Relaxed surfaces of Sr2Zn3O5 (Immm)

Miller indices refer to the conventional cell with roughly a = 3.4 Å, b = 4.1 Å, c = 18.6 Å. A slab's termination, or an adsorbate's site, needn't be the most stable one. Unless it was free, the lattice is the bulk crystal's, which may come from another functional.

A (010) slab (20 O, 8 Sr and 12 Zn atoms), relaxed in RPBE with the first 20 atoms held:
40
Lattice="3.448 0 0 0 18.6338 0 0 0 21.8944" pbc="T T F"
O 0 0 9.865
Sr 1.724 1.97 9.865
O 0 4.14 9.865
Zn 1.724 5.314 9.865
O 1.724 7.345 9.865
Zn 1.724 9.317 9.865
O 1.724 11.288 9.865
Zn 1.724 13.32 9.865
O 0 14.494 9.865
Sr 1.724 16.664 9.865
Zn 0 0 12.03
O 0 1.971 12.03
Zn 0 4.003 12.03
O 1.724 5.177 12.03
Sr 0 7.347 12.03
O 1.724 9.317 12.03
Sr 0 11.287 12.03
O 1.724 13.457 12.03
Zn 0 14.631 12.03
O 0 16.662 12.03
O 1.724 5.135 7.613
O 1.724 13.499 7.613
Zn 0 3.911 7.685
Zn 0 14.722 7.685
Zn 0 0 7.771
O 0 1.918 7.838
O 1.724 9.317 7.76
O 0 16.716 7.838
Sr 0 7.337 7.888
Sr 0 11.297 7.888
Sr 1.724 1.98 14.006
Sr 1.724 16.654 14.006
O 0 0 14.134
O 1.724 7.399 14.056
Zn 1.724 9.317 14.123
O 1.724 11.235 14.056
Zn 1.724 5.406 14.209
Zn 1.724 13.228 14.209
O 0 4.182 14.281
O 0 14.452 14.281

A (010) slab (20 O, 8 Sr and 12 Zn atoms), relaxed in RPBE with the first 20 atoms held:
40
Lattice="3.448 0 0 0 18.6338 0 0 0 21.8944" pbc="T T F"
Zn 0 3.911 6.435
O 1.724 5.135 6.363
O 1.724 13.499 6.363
Zn 0 14.722 6.435
Zn 0 0 6.521
O 1.724 9.317 6.51
O 0 1.918 6.588
Sr 0 7.337 6.638
Sr 0 11.297 6.638
O 0 16.716 6.588
O 0 0 8.615
Sr 1.724 1.97 8.615
O 0 4.14 8.615
Zn 1.724 5.314 8.615
O 1.724 7.345 8.615
Zn 1.724 9.317 8.615
O 1.724 11.288 8.615
Zn 1.724 13.32 8.615
O 0 14.494 8.615
Sr 1.724 16.664 8.615
Zn 0 0 10.744
O 1.724 9.317 10.663
O 0 2.055 10.848
Zn 0 4.094 10.824
O 1.724 5.195 10.813
Sr 0 7.378 10.828
Sr 0 11.256 10.828
O 1.724 13.439 10.813
Zn 0 14.54 10.824
O 0 16.579 10.848
Sr 1.724 1.999 12.734
Sr 1.724 16.634 12.734
O 0 0 12.82
O 1.724 7.437 12.824
O 1.724 11.197 12.824
Zn 1.724 9.317 12.895
Zn 1.724 5.429 13.01
Zn 1.724 13.205 13.01
O 0 4.259 13.094
O 0 14.375 13.094

A (010) slab with H added as an adsorbate (1 H, 40 O, 16 Sr and 24 Zn atoms), relaxed in RPBE with the first 40 atoms held:
81
Lattice="6.8961 0 0 0 18.6338 0 0 0 21.8944" pbc="T T F"
Zn 0 3.911 6.435
Zn 3.448 3.911 6.435
O 1.724 5.135 6.363
O 5.172 5.135 6.363
O 1.724 13.499 6.363
O 5.172 13.499 6.363
Zn 0 14.722 6.435
Zn 3.448 14.722 6.435
Zn 0 0 6.521
Zn 3.448 0 6.521
O 1.724 9.317 6.51
O 5.172 9.317 6.51
O 0 1.918 6.588
O 3.448 1.918 6.588
Sr 0 7.337 6.638
Sr 3.448 7.337 6.638
Sr 0 11.297 6.638
Sr 3.448 11.297 6.638
O 0 16.716 6.588
O 3.448 16.716 6.588
O 0 0 8.615
O 3.448 0 8.615
Sr 1.724 1.97 8.615
Sr 5.172 1.97 8.615
O 0 4.14 8.615
O 3.448 4.14 8.615
Zn 1.724 5.314 8.615
Zn 5.172 5.314 8.615
O 1.724 7.345 8.615
O 5.172 7.345 8.615
Zn 1.724 9.317 8.615
Zn 5.172 9.317 8.615
O 1.724 11.288 8.615
O 5.172 11.288 8.615
Zn 1.724 13.32 8.615
Zn 5.172 13.32 8.615
O 0 14.494 8.615
O 3.448 14.494 8.615
Sr 1.724 16.664 8.615
Sr 5.172 16.664 8.615
Zn 3.464 0.012 10.724
Zn 6.888 0.01 10.724
O 5.215 9.333 10.669
Sr 3.528 11.271 10.736
O 0.002 2.053 10.838
O 3.459 2.054 10.838
Zn 3.454 4.075 10.804
Zn 6.892 4.072 10.805
O 1.724 5.176 10.795
O 5.175 5.205 10.816
Sr 3.452 7.334 10.835
Sr 6.875 7.319 10.826
O 1.79 9.417 10.812
Sr -0.001 11.263 10.803
O 5.169 13.422 10.825
Zn 3.449 14.562 10.812
Zn 6.888 14.557 10.813
O 1.729 13.357 10.901
O 0.016 16.57 10.858
O 3.454 16.574 10.856
Sr 1.729 2.007 12.728
Sr 5.177 1.997 12.745
Sr 5.181 16.672 12.748
O 0.004 0.01 12.829
O 3.449 0.012 12.829
O 1.711 7.303 12.801
O 5.159 7.406 12.813
Sr 1.734 16.788 12.752
Zn 1.675 9.162 12.886
Zn 5.14 9.293 12.879
O 5.128 11.199 12.868
Zn 1.718 5.331 13.017
Zn 5.166 5.387 13.017
Zn 5.138 13.223 13.025
Zn 1.705 13.501 13.023
O 3.452 4.204 13.096
O 6.882 4.203 13.097
O 3.459 14.425 13.136
O 6.836 14.413 13.138
O 1.374 11.095 13.262
H 0.569 11.151 13.813

A (010) slab with H added as an adsorbate (1 H, 40 O, 16 Sr and 24 Zn atoms), relaxed in RPBE with the first 40 atoms held:
81
Lattice="6.8961 0 0 0 18.6338 0 0 0 21.8944" pbc="T T F"
Zn 0 3.911 6.435
Zn 3.448 3.911 6.435
O 1.724 5.135 6.363
O 5.172 5.135 6.363
O 1.724 13.499 6.363
O 5.172 13.499 6.363
Zn 0 14.722 6.435
Zn 3.448 14.722 6.435
Zn 0 0 6.521
Zn 3.448 0 6.521
O 1.724 9.317 6.51
O 5.172 9.317 6.51
O 0 1.918 6.588
O 3.448 1.918 6.588
Sr 0 7.337 6.638
Sr 3.448 7.337 6.638
Sr 0 11.297 6.638
Sr 3.448 11.297 6.638
O 0 16.716 6.588
O 3.448 16.716 6.588
O 0 0 8.615
O 3.448 0 8.615
Sr 1.724 1.97 8.615
Sr 5.172 1.97 8.615
O 0 4.14 8.615
O 3.448 4.14 8.615
Zn 1.724 5.314 8.615
Zn 5.172 5.314 8.615
O 1.724 7.345 8.615
O 5.172 7.345 8.615
Zn 1.724 9.317 8.615
Zn 5.172 9.317 8.615
O 1.724 11.288 8.615
O 5.172 11.288 8.615
Zn 1.724 13.32 8.615
Zn 5.172 13.32 8.615
O 0 14.494 8.615
O 3.448 14.494 8.615
Sr 1.724 16.664 8.615
Sr 5.172 16.664 8.615
Zn 0.001 4.059 10.626
O 1.731 9.315 10.675
O 5.175 9.316 10.675
Zn 0 18.598 10.746
Zn 3.446 18.603 10.729
Sr 3.454 7.436 10.81
Sr 0.004 11.27 10.828
Sr 3.452 11.286 10.815
O 1.726 13.441 10.817
O 5.171 13.441 10.817
Zn 0 14.538 10.803
Zn 3.449 14.543 10.803
O 3.447 2.057 10.919
Zn 3.449 4.09 10.906
Sr 0.006 7.393 10.902
O 0 16.563 10.851
O 3.448 16.573 10.853
O 6.894 2.117 11
O 1.682 5.146 10.951
O 5.216 5.147 10.951
H 0.001 4.245 12.715
Sr 1.724 16.575 12.746
Sr 5.171 16.573 12.747
Sr 1.756 1.825 12.796
Sr 5.136 1.823 12.798
O 1.731 11.246 12.827
O 5.17 11.245 12.828
O 6.894 18.61 12.847
O 1.755 7.507 12.872
O 5.152 7.507 12.87
Zn 1.76 9.384 12.924
Zn 5.143 9.384 12.923
O 3.446 18.603 12.876
Zn 1.726 13.238 13.024
Zn 5.172 13.237 13.024
O 0.001 14.406 13.109
O 3.449 14.412 13.105
Zn 1.897 5.591 13.196
Zn 5.004 5.59 13.195
O 3.449 4.336 13.268
O 0.003 4.548 13.644

A (010) slab (40 O, 16 Sr and 24 Zn atoms), relaxed in RPBE with the first 40 atoms held:
80
Lattice="6.8961 0 0 0 18.6338 0 0 0 21.8944" pbc="T T F"
Zn 0 3.911 6.435
Zn 3.448 3.911 6.435
O 1.724 5.135 6.363
O 5.172 5.135 6.363
O 1.724 13.499 6.363
O 5.172 13.499 6.363
Zn 0 14.722 6.435
Zn 3.448 14.722 6.435
Zn 0 0 6.521
Zn 3.448 0 6.521
O 1.724 9.317 6.51
O 5.172 9.317 6.51
O 0 1.918 6.588
O 3.448 1.918 6.588
Sr 0 7.337 6.638
Sr 3.448 7.337 6.638
Sr 0 11.297 6.638
Sr 3.448 11.297 6.638
O 0 16.716 6.588
O 3.448 16.716 6.588
O 0 0 8.615
O 3.448 0 8.615
Sr 1.724 1.97 8.615
Sr 5.172 1.97 8.615
O 0 4.14 8.615
O 3.448 4.14 8.615
Zn 1.724 5.314 8.615
Zn 5.172 5.314 8.615
O 1.724 7.345 8.615
O 5.172 7.345 8.615
Zn 1.724 9.317 8.615
Zn 5.172 9.317 8.615
O 1.724 11.288 8.615
O 5.172 11.288 8.615
Zn 1.724 13.32 8.615
Zn 5.172 13.32 8.615
O 0 14.494 8.615
O 3.448 14.494 8.615
Sr 1.724 16.664 8.615
Sr 5.172 16.664 8.615
Zn 0 0 10.743
Zn 3.448 0 10.743
O 1.731 9.317 10.663
O 5.179 9.317 10.663
O 0.001 2.054 10.847
O 3.449 2.054 10.847
Zn -0.001 4.093 10.822
Zn 3.448 4.093 10.821
O 1.724 5.193 10.812
O 5.171 5.194 10.812
Sr 3.446 7.378 10.828
Sr 6.894 7.379 10.828
Sr 0.003 11.257 10.829
Sr 3.451 11.257 10.828
O 1.725 13.44 10.812
O 5.173 13.439 10.812
Zn 0 14.541 10.822
Zn 3.449 14.541 10.823
O 0.001 16.579 10.848
O 3.449 16.58 10.848
Sr 1.726 2.001 12.733
Sr 5.174 1.999 12.733
Sr 1.725 16.636 12.734
Sr 5.173 16.635 12.734
O 3.445 0.001 12.821
O 6.893 0.003 12.821
O 1.719 7.437 12.823
O 5.165 7.436 12.825
O 1.726 11.199 12.825
O 5.174 11.199 12.825
Zn 1.725 9.319 12.896
Zn 5.17 9.317 12.897
Zn 1.718 5.428 13.009
Zn 5.164 5.428 13.01
Zn 1.722 13.208 13.011
Zn 5.171 13.207 13.012
O 3.443 4.258 13.095
O 6.891 4.258 13.093
O 0 14.377 13.094
O 3.448 14.377 13.094

A (010) slab with OH added as an adsorbate (1 H, 41 O, 16 Sr and 24 Zn atoms, net moment 1 μB), relaxed in r2SCAN with the first 40 atoms held:
82
Lattice="6.7216 0 0 0 18.2969 0 0 0 21.6998" pbc="T T F"
Zn 0 3.835 6.436
Zn 3.361 3.835 6.436
O 1.68 5.034 6.368
O 5.041 5.034 6.368
O 1.68 13.262 6.368
O 5.041 13.262 6.368
Zn 0 14.461 6.436
Zn 3.361 14.461 6.436
Zn 0 0 6.525
Zn 3.361 0 6.525
O 1.68 9.148 6.51
O 5.041 9.148 6.51
O 0 1.886 6.554
O 3.361 1.886 6.554
Sr 0 7.184 6.603
Sr 3.361 7.184 6.603
Sr 0 11.113 6.603
Sr 3.361 11.113 6.603
O 0 16.411 6.554
O 3.361 16.411 6.554
O 0 0 8.55
O 3.361 0 8.55
Sr 1.68 1.954 8.55
Sr 5.041 1.954 8.55
O 0 4.067 8.55
O 3.361 4.067 8.55
Zn 1.68 5.223 8.55
Zn 5.041 5.223 8.55
O 1.68 7.207 8.55
O 5.041 7.207 8.55
Zn 1.68 9.148 8.55
Zn 5.041 9.148 8.55
O 1.68 11.09 8.55
O 5.041 11.09 8.55
Zn 1.68 13.074 8.55
Zn 5.041 13.074 8.55
O 0 14.23 8.55
O 3.361 14.23 8.55
Sr 1.68 16.343 8.55
Sr 5.041 16.343 8.55
O 1.649 9.148 10.541
O 5.079 9.148 10.54
Zn 0.002 0 10.611
Zn 3.363 -0.001 10.609
O 1.681 5.083 10.646
O 5.044 5.082 10.647
O 1.679 13.222 10.645
O 5.045 13.22 10.645
O 0.002 2.004 10.686
O 3.363 2.003 10.683
Zn 0.002 3.989 10.688
Zn 3.363 3.992 10.684
Sr 0 7.209 10.72
Sr 3.362 7.246 10.747
Sr 0.001 11.101 10.709
Sr 3.363 11.064 10.735
Zn 0.001 14.311 10.689
Zn 3.362 14.304 10.69
O 0.001 16.295 10.686
O 3.363 16.294 10.684
O 0.003 0.002 12.636
O 3.364 0.002 12.634
Sr 1.684 1.968 12.579
Sr 5.043 1.97 12.578
O 1.727 7.228 12.606
O 4.995 7.229 12.604
O 1.724 11.073 12.58
O 4.997 11.074 12.58
Sr 1.684 16.324 12.579
Sr 5.043 16.326 12.58
Zn 1.691 5.306 12.783
Zn 5.033 5.306 12.782
Zn 1.549 9.174 12.794
Zn 5.171 9.175 12.791
Zn 1.682 12.987 12.793
Zn 5.04 12.989 12.792
O 0.002 4.14 12.859
O 3.363 4.12 12.858
O 0.001 14.161 12.861
O 3.362 14.174 12.86
O 6.72 9.01 13.972
H 0.001 8.053 14.12

A (010) slab with OH added as an adsorbate (1 H, 41 O, 16 Sr and 24 Zn atoms, net moment 1 μB), relaxed in r2SCAN with the first 40 atoms held:
82
Lattice="6.7216 0 0 0 18.2969 0 0 0 21.6998" pbc="T T F"
Zn 0 3.835 6.436
Zn 3.361 3.835 6.436
O 1.68 5.034 6.368
O 5.041 5.034 6.368
O 1.68 13.262 6.368
O 5.041 13.262 6.368
Zn 0 14.461 6.436
Zn 3.361 14.461 6.436
Zn 0 0 6.525
Zn 3.361 0 6.525
O 1.68 9.148 6.51
O 5.041 9.148 6.51
O 0 1.886 6.554
O 3.361 1.886 6.554
Sr 0 7.184 6.603
Sr 3.361 7.184 6.603
Sr 0 11.113 6.603
Sr 3.361 11.113 6.603
O 0 16.411 6.554
O 3.361 16.411 6.554
O 0 0 8.55
O 3.361 0 8.55
Sr 1.68 1.954 8.55
Sr 5.041 1.954 8.55
O 0 4.067 8.55
O 3.361 4.067 8.55
Zn 1.68 5.223 8.55
Zn 5.041 5.223 8.55
O 1.68 7.207 8.55
O 5.041 7.207 8.55
Zn 1.68 9.148 8.55
Zn 5.041 9.148 8.55
O 1.68 11.09 8.55
O 5.041 11.09 8.55
Zn 1.68 13.074 8.55
Zn 5.041 13.074 8.55
O 0 14.23 8.55
O 3.361 14.23 8.55
Sr 1.68 16.343 8.55
Sr 5.041 16.343 8.55
O 1.678 9.139 10.517
O 5.043 9.139 10.517
O -0.001 2.06 10.619
O 1.699 13.166 10.624
O 5.023 13.165 10.624
Zn 0 18.283 10.56
Zn 3.361 18.259 10.643
O 3.36 2.015 10.668
Zn -0.001 4.016 10.684
Zn 3.36 3.998 10.686
O 1.684 5.119 10.655
O 5.037 5.119 10.655
Sr 0 7.212 10.687
Sr 3.36 7.204 10.679
Sr 0 11.102 10.712
Sr 3.361 11.093 10.676
Zn 0 14.29 10.718
Zn 3.36 14.329 10.734
O 0 16.265 10.72
O 3.362 16.291 10.684
O 6.719 0.121 12.472
O 3.358 0.06 12.639
Sr 1.677 1.973 12.554
Sr 5.041 1.972 12.554
O 1.683 7.286 12.637
O 5.038 7.286 12.637
O 1.697 10.959 12.637
O 5.024 10.959 12.638
Zn 1.696 9.126 12.674
Zn 5.025 9.126 12.674
O -0.001 4.199 12.849
Zn 1.683 5.333 12.793
Zn 5.037 5.333 12.793
Zn 1.707 12.915 12.791
Zn 5.014 12.915 12.791
O -0.001 13.907 12.759
Sr 1.622 16.397 12.786
Sr 5.093 16.395 12.784
O 3.36 4.197 12.85
O 3.361 14.036 12.856
O 6.716 16.394 14.561
H 6.716 15.713 15.238

A (010) slab with OH added as an adsorbate (1 H, 41 O, 16 Sr and 24 Zn atoms, net moment 1 μB), relaxed in r2SCAN with the first 40 atoms held:
82
Lattice="6.7216 0 0 0 18.2969 0 0 0 21.6998" pbc="T T F"
Zn 0 3.835 6.436
Zn 3.361 3.835 6.436
O 1.68 5.034 6.368
O 5.041 5.034 6.368
O 1.68 13.262 6.368
O 5.041 13.262 6.368
Zn 0 14.461 6.436
Zn 3.361 14.461 6.436
Zn 0 0 6.525
Zn 3.361 0 6.525
O 1.68 9.148 6.51
O 5.041 9.148 6.51
O 0 1.886 6.554
O 3.361 1.886 6.554
Sr 0 7.184 6.603
Sr 3.361 7.184 6.603
Sr 0 11.113 6.603
Sr 3.361 11.113 6.603
O 0 16.411 6.554
O 3.361 16.411 6.554
O 0 0 8.55
O 3.361 0 8.55
Sr 1.68 1.954 8.55
Sr 5.041 1.954 8.55
O 0 4.067 8.55
O 3.361 4.067 8.55
Zn 1.68 5.223 8.55
Zn 5.041 5.223 8.55
O 1.68 7.207 8.55
O 5.041 7.207 8.55
Zn 1.68 9.148 8.55
Zn 5.041 9.148 8.55
O 1.68 11.09 8.55
O 5.041 11.09 8.55
Zn 1.68 13.074 8.55
Zn 5.041 13.074 8.55
O 0 14.23 8.55
O 3.361 14.23 8.55
Sr 1.68 16.343 8.55
Sr 5.041 16.343 8.55
O 5.038 9.151 10.527
O 1.673 9.163 10.556
O 5.024 13.138 10.581
O 1.691 13.184 10.618
Zn 0.028 18.274 10.629
Zn 3.344 18.273 10.623
O 0.01 2.013 10.695
O 3.357 2.007 10.692
Zn 0.004 4 10.701
Zn 3.357 4 10.702
O 1.681 5.114 10.671
O 5.041 5.104 10.666
Sr 0.002 7.217 10.694
Sr 3.352 7.22 10.698
Sr 0.016 11.115 10.701
Sr 3.329 11.119 10.722
Zn 0.024 14.281 10.679
Zn 3.35 14.281 10.655
O 0.021 16.286 10.678
O 3.374 16.277 10.672
O 0.001 0.007 12.636
Sr 1.681 1.94 12.586
Sr 5.047 1.946 12.572
O 5.039 7.292 12.639
O 5.038 10.987 12.643
Sr 5.07 16.3 12.552
O 3.368 18.29 12.615
O 1.676 7.317 12.657
Zn 5.042 9.141 12.657
Zn 1.665 9.183 12.692
O 1.658 11.052 12.699
Zn 5.058 12.929 12.734
O 3.494 14.138 12.667
O 6.621 14.118 12.708
Sr 1.694 16.187 12.727
Zn 1.678 5.348 12.805
Zn 5.042 5.329 12.797
O 0.002 4.19 12.872
O 3.358 4.189 12.867
Zn 1.599 12.998 13.153
O 1.754 14.353 14.606
H 2.517 14.183 15.166

A (010) slab with OH added as an adsorbate (1 H, 41 O, 16 Sr and 24 Zn atoms, net moment 1 μB), relaxed in HSE06+D4 with the first 40 atoms held:
82
Lattice="6.7216 0 0 0 18.2969 0 0 0 21.6998" pbc="T T F"
Zn 0 3.835 6.436
Zn 3.361 3.835 6.436
O 1.68 5.034 6.368
O 5.041 5.034 6.368
O 1.68 13.262 6.368
O 5.041 13.262 6.368
Zn 0 14.461 6.436
Zn 3.361 14.461 6.436
Zn 0 0 6.525
Zn 3.361 0 6.525
O 1.68 9.148 6.51
O 5.041 9.148 6.51
O 0 1.886 6.554
O 3.361 1.886 6.554
Sr 0 7.184 6.603
Sr 3.361 7.184 6.603
Sr 0 11.113 6.603
Sr 3.361 11.113 6.603
O 0 16.411 6.554
O 3.361 16.411 6.554
O 0 0 8.55
O 3.361 0 8.55
Sr 1.68 1.954 8.55
Sr 5.041 1.954 8.55
O 0 4.067 8.55
O 3.361 4.067 8.55
Zn 1.68 5.223 8.55
Zn 5.041 5.223 8.55
O 1.68 7.207 8.55
O 5.041 7.207 8.55
Zn 1.68 9.148 8.55
Zn 5.041 9.148 8.55
O 1.68 11.09 8.55
O 5.041 11.09 8.55
Zn 1.68 13.074 8.55
Zn 5.041 13.074 8.55
O 0 14.23 8.55
O 3.361 14.23 8.55
Sr 1.68 16.343 8.55
Sr 5.041 16.343 8.55
O 1.672 9.147 10.437
O 5.091 9.147 10.525
Zn 0.003 0 10.59
Zn 3.36 -0.001 10.589
O 1.681 5.123 10.634
O 1.679 13.172 10.634
O 0.003 2.018 10.67
O 3.359 2.017 10.667
Zn 0.002 4.013 10.68
Zn 3.36 4.016 10.673
O 5.043 5.095 10.654
Sr 6.692 11.067 10.739
O 5.044 13.202 10.652
Zn 0.001 14.285 10.679
Zn 3.36 14.279 10.677
O 0.003 16.28 10.67
O 3.358 16.278 10.669
Sr 6.695 7.236 10.755
Sr 3.398 7.273 10.796
Sr 3.395 11.028 10.782
Sr 1.682 1.98 12.544
Sr 5.04 1.973 12.536
Sr 1.681 16.316 12.544
Sr 5.04 16.322 12.537
O 3.363 0 12.594
O 6.718 0 12.594
O 5.008 7.245 12.649
O 1.714 7.299 12.599
O 1.704 10.994 12.582
O 5.009 11.054 12.623
O 3.349 4.136 12.844
O 0.012 4.156 12.845
Zn 1.689 5.336 12.764
Zn 5.031 5.313 12.786
Zn 1.68 12.957 12.77
Zn 5.038 12.981 12.792
O 0.011 14.143 12.843
O 3.347 14.15 12.844
Zn 5.194 9.174 12.979
Zn 1.5 9.167 13.091
O 6.681 8.998 14.273
H 6.645 8.051 14.436

A (010) slab with OH added as an adsorbate (1 H, 41 O, 16 Sr and 24 Zn atoms, net moment 1 μB), relaxed in HSE06+D4 with the first 40 atoms held:
82
Lattice="6.7216 0 0 0 18.2969 0 0 0 21.6998" pbc="T T F"
Zn 0 3.835 6.436
Zn 3.361 3.835 6.436
O 1.68 5.034 6.368
O 5.041 5.034 6.368
O 1.68 13.262 6.368
O 5.041 13.262 6.368
Zn 0 14.461 6.436
Zn 3.361 14.461 6.436
Zn 0 0 6.525
Zn 3.361 0 6.525
O 1.68 9.148 6.51
O 5.041 9.148 6.51
O 0 1.886 6.554
O 3.361 1.886 6.554
Sr 0 7.184 6.603
Sr 3.361 7.184 6.603
Sr 0 11.113 6.603
Sr 3.361 11.113 6.603
O 0 16.411 6.554
O 3.361 16.411 6.554
O 0 0 8.55
O 3.361 0 8.55
Sr 1.68 1.954 8.55
Sr 5.041 1.954 8.55
O 0 4.067 8.55
O 3.361 4.067 8.55
Zn 1.68 5.223 8.55
Zn 5.041 5.223 8.55
O 1.68 7.207 8.55
O 5.041 7.207 8.55
Zn 1.68 9.148 8.55
Zn 5.041 9.148 8.55
O 1.68 11.09 8.55
O 5.041 11.09 8.55
Zn 1.68 13.074 8.55
Zn 5.041 13.074 8.55
O 0 14.23 8.55
O 3.361 14.23 8.55
Sr 1.68 16.343 8.55
Sr 5.041 16.343 8.55
O 5.097 9.143 10.55
O 1.679 5.094 10.642
O 5.042 5.073 10.644
O 1.669 9.138 10.564
O 1.678 13.215 10.636
O 5.044 13.228 10.642
Zn 0 18.294 10.589
Zn 3.361 18.293 10.588
O 0.003 2.006 10.671
O 3.36 2.004 10.667
Zn 3.36 3.99 10.668
Zn 6.719 3.987 10.671
Sr 3.395 7.235 10.728
Sr 6.709 7.198 10.704
Sr 3.386 11.073 10.722
Sr 6.707 11.112 10.697
Zn 3.361 14.303 10.671
Zn 6.721 14.31 10.672
O 0.002 16.293 10.67
O 3.361 16.292 10.668
Sr 5.04 1.959 12.547
O 1.732 11.072 12.531
Sr 5.041 16.324 12.548
O 3.361 0 12.603
O 6.72 0 12.604
Sr 1.682 1.951 12.55
O 1.759 7.222 12.572
O 5.002 7.21 12.597
O 4.996 11.087 12.566
Sr 1.682 16.324 12.551
Zn 1.557 9.173 12.707
O 0.001 4.128 12.847
O 3.352 4.106 12.844
Zn 1.679 5.271 12.755
Zn 5.024 5.29 12.771
Zn 5.176 9.178 12.758
Zn 1.678 13.004 12.764
Zn 5.033 13.001 12.779
O 0.002 14.173 12.846
O 3.353 14.185 12.846
O 0.052 8.981 13.9
H 0.032 8.027 14.037

A (010) slab (40 O, 16 Sr and 24 Zn atoms), relaxed in HSE06+D4 with the first 40 atoms held:
80
Lattice="6.7216 0 0 0 18.2969 0 0 0 21.6998" pbc="T T F"
Zn 0 3.835 6.436
Zn 3.361 3.835 6.436
O 1.68 5.034 6.368
O 5.041 5.034 6.368
O 1.68 13.262 6.368
O 5.041 13.262 6.368
Zn 0 14.461 6.436
Zn 3.361 14.461 6.436
Zn 0 0 6.525
Zn 3.361 0 6.525
O 1.68 9.148 6.51
O 5.041 9.148 6.51
O 0 1.886 6.554
O 3.361 1.886 6.554
Sr 0 7.184 6.603
Sr 3.361 7.184 6.603
Sr 0 11.113 6.603
Sr 3.361 11.113 6.603
O 0 16.411 6.554
O 3.361 16.411 6.554
O 0 0 8.55
O 3.361 0 8.55
Sr 1.68 1.954 8.55
Sr 5.041 1.954 8.55
O 0 4.067 8.55
O 3.361 4.067 8.55
Zn 1.68 5.223 8.55
Zn 5.041 5.223 8.55
O 1.68 7.207 8.55
O 5.041 7.207 8.55
Zn 1.68 9.148 8.55
Zn 5.041 9.148 8.55
O 1.68 11.09 8.55
O 5.041 11.09 8.55
Zn 1.68 13.074 8.55
Zn 5.041 13.074 8.55
O 0 14.23 8.55
O 3.361 14.23 8.55
Sr 1.68 16.343 8.55
Sr 5.041 16.343 8.55
O 1.68 9.148 10.539
O 5.041 9.148 10.539
Zn 0 0 10.588
Zn 3.361 0 10.588
O 0 2.019 10.677
O 3.361 2.019 10.677
Zn 0 4.009 10.675
Zn 3.361 4.009 10.675
O 1.68 5.106 10.664
O 5.041 5.106 10.664
Sr 0 7.216 10.675
Sr 3.361 7.216 10.675
Sr 0 11.081 10.675
Sr 3.361 11.081 10.675
O 1.68 13.191 10.664
O 5.041 13.191 10.664
Zn 0 14.287 10.675
Zn 3.361 14.287 10.675
O 0 16.278 10.677
O 3.361 16.278 10.677
Sr 1.68 1.976 12.542
Sr 5.041 1.976 12.542
Sr 1.68 16.321 12.542
Sr 5.041 16.321 12.542
O 0 0 12.595
O 3.361 0 12.595
O 1.68 7.288 12.63
O 5.041 7.288 12.63
Zn 1.68 9.148 12.64
Zn 5.041 9.148 12.64
O 1.68 11.009 12.63
O 5.041 11.009 12.63
Zn 1.68 5.326 12.78
Zn 5.041 5.326 12.78
Zn 1.68 12.97 12.78
Zn 5.041 12.97 12.78
O 0 4.159 12.858
O 3.361 4.159 12.858
O 0 14.138 12.858
O 3.361 14.138 12.858
